Relaxed structures: P4/mmm FePt(001) on P42/mnm MgH2(110)

5 cells of FePt(001) on 2 of MgH2(110), with [2-10] along [001]; the film is strained by +3.6% and −2.0% in the plane and −0.9% along its normal. The learned potential PET-MAD placed the film on the substrate, for up to three pairs of terminations. DFT then relaxed up to 6 Å on each side of the interface, with the rest of the substrate held and the rest of the film rigid, and the same atoms of each slab alone.

The interface (20 Fe, 48 H, 24 Mg and 20 Pt atoms), relaxed in r2SCAN+rVV10:
112
Lattice="5.9754 0 0 0 6.3181 0 0 0 46.08" pbc="T T F"
H 0.012 6.309 7.084
H 2.999 6.309 7.084
Mg 1.504 6.31 8.181
Mg 4.491 6.31 8.181
H 1.497 1.965 8.316
H 4.485 1.965 8.316
H 1.497 4.335 8.295
H 4.485 4.335 8.295
Mg 0.005 3.152 8.542
Mg 2.992 3.152 8.542
H 0.001 6.309 9.598
H 2.989 6.309 9.598
H 0.001 3.158 10.384
H 2.989 3.158 10.384
Mg 0.002 6.312 11.513
Mg 2.99 6.312 11.513
H 1.495 1.239 11.581
H 4.482 1.239 11.581
Mg 1.494 3.153 11.62
Mg 4.481 3.153 11.62
H 1.495 5.068 11.587
H 4.482 5.068 11.587
H 0 3.159 12.797
H 2.988 3.159 12.797
H 0 0 13.489
H 2.988 0 13.489
Mg 1.494 0 14.723
Mg 4.481 0 14.723
H 1.494 1.926 14.723
H 4.481 1.926 14.723
Mg 0 3.159 14.723
Mg 2.988 3.159 14.723
H 1.494 4.392 14.723
H 4.481 4.392 14.723
H 0 0 15.956
H 2.988 0 15.956
H 0 3.159 16.648
H 2.988 3.159 16.648
Mg 0 0 17.882
Mg 2.988 0 17.882
H 1.494 1.233 17.882
H 4.481 1.233 17.882
Mg 1.494 3.159 17.882
Mg 4.481 3.159 17.882
H 1.494 5.085 17.882
H 4.481 5.085 17.882
H 0 3.159 19.115
H 2.988 3.159 19.115
H 0 0 19.808
H 2.988 0 19.808
H 4.487 1.943 20.948
Mg 4.489 0.033 21.036
H 1.478 1.916 20.992
Mg 2.978 3.13 21.018
Mg 5.97 3.156 21.015
H 1.501 4.396 21.056
H 4.454 4.411 21.126
Mg 1.495 6.313 21.097
H 5.933 0.011 22.349
H 3.044 0.247 22.308
H 2.997 2.98 22.943
H 5.949 3.02 22.898
H 1.759 5.073 23.662
Mg 4.479 3.243 24.107
Mg 2.893 0.28 24.219
Mg 1.52 3.168 24.215
Mg 0.19 5.882 24.274
H 1.178 1.241 24.502
H 4.374 5.499 24.635
H 5.965 4.012 24.898
H 4.186 1.507 25.059
H 3.004 3.729 25.366
Fe 1.095 1.175 26.275
Fe 4.538 0.016 26.35
Fe 3.428 2.401 26.364
Fe 5.951 3.622 26.488
Fe 2.226 4.957 26.477
Pt 0.437 5.639 28.133
Pt 2.844 0.551 28.224
Pt 5.25 1.816 28.197
Pt 4.06 4.347 28.192
Pt 1.679 3.055 28.284
Fe 5.836 3.724 30.046
Fe 2.244 4.979 30.042
Fe 4.648 6.223 30.046
Fe 1.049 1.152 30.059
Fe 3.484 2.449 30.056
Pt 2.854 0.547 31.886
Pt 5.245 1.811 31.886
Pt 1.659 3.074 31.886
Pt 4.05 4.338 31.886
Pt 0.464 5.601 31.886
Fe 1.062 1.179 33.725
Fe 3.452 2.442 33.725
Fe 5.842 3.706 33.725
Fe 2.257 4.97 33.725
Fe 4.647 6.233 33.725
Pt 2.854 0.547 35.563
Pt 5.245 1.811 35.563
Pt 1.659 3.074 35.563
Pt 4.05 4.338 35.563
Pt 0.464 5.601 35.563
Fe 1.062 1.179 37.401
Fe 3.452 2.442 37.401
Fe 5.842 3.706 37.401
Fe 2.257 4.97 37.401
Fe 4.647 6.233 37.401
Pt 2.854 0.547 39.24
Pt 5.245 1.811 39.24
Pt 1.659 3.074 39.24
Pt 4.05 4.338 39.24
Pt 0.464 5.601 39.24

The strained slab of P4/mmm FePt(001) alone (20 Fe and 20 Pt atoms), relaxed in r2SCAN+rVV10:
40
Lattice="5.9754 0 0 0 6.3181 0 0 0 25.92" pbc="T T F"
Fe 4.475 0.555 6.555
Fe 0.89 1.818 6.555
Fe 3.28 3.082 6.555
Fe 5.67 4.346 6.555
Fe 2.085 5.609 6.555
Pt 2.682 1.187 8.354
Pt 5.073 2.45 8.354
Pt 1.487 3.714 8.354
Pt 3.878 4.978 8.354
Pt 0.292 6.241 8.354
Fe 4.475 0.555 10.205
Fe 0.89 1.819 10.205
Fe 3.28 3.082 10.205
Fe 5.67 4.346 10.205
Fe 2.085 5.61 10.205
Pt 2.682 1.187 12.041
Pt 5.072 2.45 12.041
Pt 1.487 3.714 12.041
Pt 3.877 4.978 12.041
Pt 0.292 6.241 12.041
Fe 4.475 0.555 13.879
Fe 0.89 1.819 13.879
Fe 3.28 3.082 13.879
Fe 5.67 4.346 13.879
Fe 2.085 5.61 13.879
Pt 2.682 1.187 15.717
Pt 5.072 2.45 15.717
Pt 1.487 3.714 15.717
Pt 3.877 4.978 15.717
Pt 0.292 6.241 15.717
Fe 4.475 0.555 17.556
Fe 0.89 1.819 17.556
Fe 3.28 3.082 17.556
Fe 5.67 4.346 17.556
Fe 2.085 5.61 17.556
Pt 2.682 1.187 19.394
Pt 5.072 2.45 19.394
Pt 1.487 3.714 19.394
Pt 3.877 4.978 19.394
Pt 0.292 6.241 19.394

The interface (20 Fe, 48 H, 24 Mg and 20 Pt atoms), relaxed in r2SCAN+rVV10:
112
Lattice="5.9754 0 0 0 6.3181 0 0 0 46.08" pbc="T T F"
H 0.012 6.309 6.877
H 2.999 6.309 6.877
Mg 1.504 6.31 7.973
Mg 4.491 6.31 7.973
H 1.497 1.965 8.108
H 4.485 1.965 8.108
H 1.497 4.335 8.088
H 4.485 4.335 8.088
Mg 0.005 3.152 8.335
Mg 2.992 3.152 8.335
H 0.001 6.309 9.391
H 2.989 6.309 9.391
H 0.001 3.158 10.177
H 2.989 3.158 10.177
Mg 0.002 6.312 11.306
Mg 2.99 6.312 11.306
H 1.495 1.239 11.374
H 4.482 1.239 11.374
Mg 1.494 3.153 11.413
Mg 4.481 3.153 11.413
H 1.495 5.068 11.38
H 4.482 5.068 11.38
H 0 3.159 12.59
H 2.988 3.159 12.59
H 0 0 13.282
H 2.988 0 13.282
Mg 1.494 0 14.515
Mg 4.481 0 14.515
H 1.494 1.926 14.515
H 4.481 1.926 14.515
Mg 0 3.159 14.515
Mg 2.988 3.159 14.515
H 1.494 4.392 14.515
H 4.481 4.392 14.515
H 0 0 15.749
H 2.988 0 15.749
H 0 3.159 16.441
H 2.988 3.159 16.441
Mg 0 0 17.675
Mg 2.988 0 17.675
H 1.494 1.233 17.675
H 4.481 1.233 17.675
Mg 1.494 3.159 17.675
Mg 4.481 3.159 17.675
H 1.494 5.085 17.675
H 4.481 5.085 17.675
H 0 3.159 18.908
H 2.988 3.159 18.908
H 0 0 19.6
H 2.988 0 19.6
H 4.482 1.916 20.765
Mg 3.002 3.129 20.823
Mg 5.963 3.126 20.834
Mg 4.481 6.311 20.834
H 1.494 1.923 20.868
H 1.491 4.367 20.887
H 4.486 4.377 20.874
Mg 1.48 6.309 20.875
H 3.005 0.078 22.045
H 5.93 0.125 22.078
H 3.111 2.934 22.787
H 5.901 2.925 22.832
H 1.411 4.901 23.506
H 4.511 5.045 23.519
H 1.499 1.045 23.801
Mg 1.547 2.942 23.827
Mg 2.921 6.043 23.921
Mg 0.025 6.163 24.041
Mg 4.525 3.224 24.114
H 4.331 1.157 24.432
H 2.842 4.124 24.861
H 0.184 3.673 25.393
Pt 4.194 1.056 26.119
Pt 0.629 2.295 26.37
Pt 2.987 3.625 26.387
Pt 5.399 4.873 26.438
Pt 1.779 6.155 26.474
Fe 2.484 1.719 28.13
Fe 4.737 2.9 28.139
Fe 5.882 0.466 28.151
Fe 1.217 4.216 28.186
Fe 3.615 5.562 28.152
Pt 4.183 1.075 30.031
Pt 0.606 2.334 29.957
Pt 2.993 3.608 29.993
Pt 5.38 4.854 29.972
Pt 1.784 6.137 29.975
Fe 0.001 0.441 31.822
Fe 2.391 1.705 31.822
Fe 4.781 2.969 31.822
Fe 1.196 4.232 31.822
Fe 3.586 5.496 31.822
Pt 4.184 1.073 33.661
Pt 0.598 2.337 33.661
Pt 2.989 3.6 33.661
Pt 5.379 4.864 33.661
Pt 1.793 6.128 33.661
Fe 0.001 0.441 35.499
Fe 2.391 1.705 35.499
Fe 4.781 2.969 35.499
Fe 1.196 4.232 35.499
Fe 3.586 5.496 35.499
Pt 4.184 1.073 37.337
Pt 0.598 2.337 37.337
Pt 2.989 3.6 37.337
Pt 5.379 4.864 37.337
Pt 1.793 6.128 37.337
Fe 0.001 0.441 39.176
Fe 2.391 1.705 39.176
Fe 4.781 2.969 39.176
Fe 1.196 4.232 39.176
Fe 3.586 5.496 39.176

The strained slab of P4/mmm FePt(001) alone (20 Fe and 20 Pt atoms), relaxed in r2SCAN+rVV10:
40
Lattice="5.9754 0 0 0 6.3181 0 0 0 25.92" pbc="T T F"
Pt 4.143 1.027 6.598
Pt 0.558 2.291 6.598
Pt 2.948 3.554 6.598
Pt 5.338 4.818 6.598
Pt 1.753 6.081 6.598
Fe 5.936 0.395 8.339
Fe 2.35 1.659 8.339
Fe 4.741 2.922 8.339
Fe 1.155 4.186 8.339
Fe 3.546 5.449 8.339
Pt 4.143 1.027 10.215
Pt 0.558 2.291 10.215
Pt 2.948 3.554 10.215
Pt 5.338 4.818 10.215
Pt 1.753 6.081 10.215
Fe 5.936 0.395 12.041
Fe 2.35 1.659 12.041
Fe 4.741 2.922 12.041
Fe 1.155 4.186 12.041
Fe 3.546 5.449 12.041
Pt 4.143 1.027 13.879
Pt 0.558 2.29 13.879
Pt 2.948 3.554 13.879
Pt 5.338 4.818 13.879
Pt 1.753 6.081 13.879
Fe 5.936 0.395 15.717
Fe 2.35 1.659 15.717
Fe 4.741 2.922 15.717
Fe 1.155 4.186 15.717
Fe 3.546 5.449 15.717
Pt 4.143 1.027 17.556
Pt 0.558 2.29 17.556
Pt 2.948 3.554 17.556
Pt 5.338 4.818 17.556
Pt 1.753 6.081 17.556
Fe 5.936 0.395 19.394
Fe 2.35 1.659 19.394
Fe 4.741 2.922 19.394
Fe 1.155 4.186 19.394
Fe 3.546 5.449 19.394
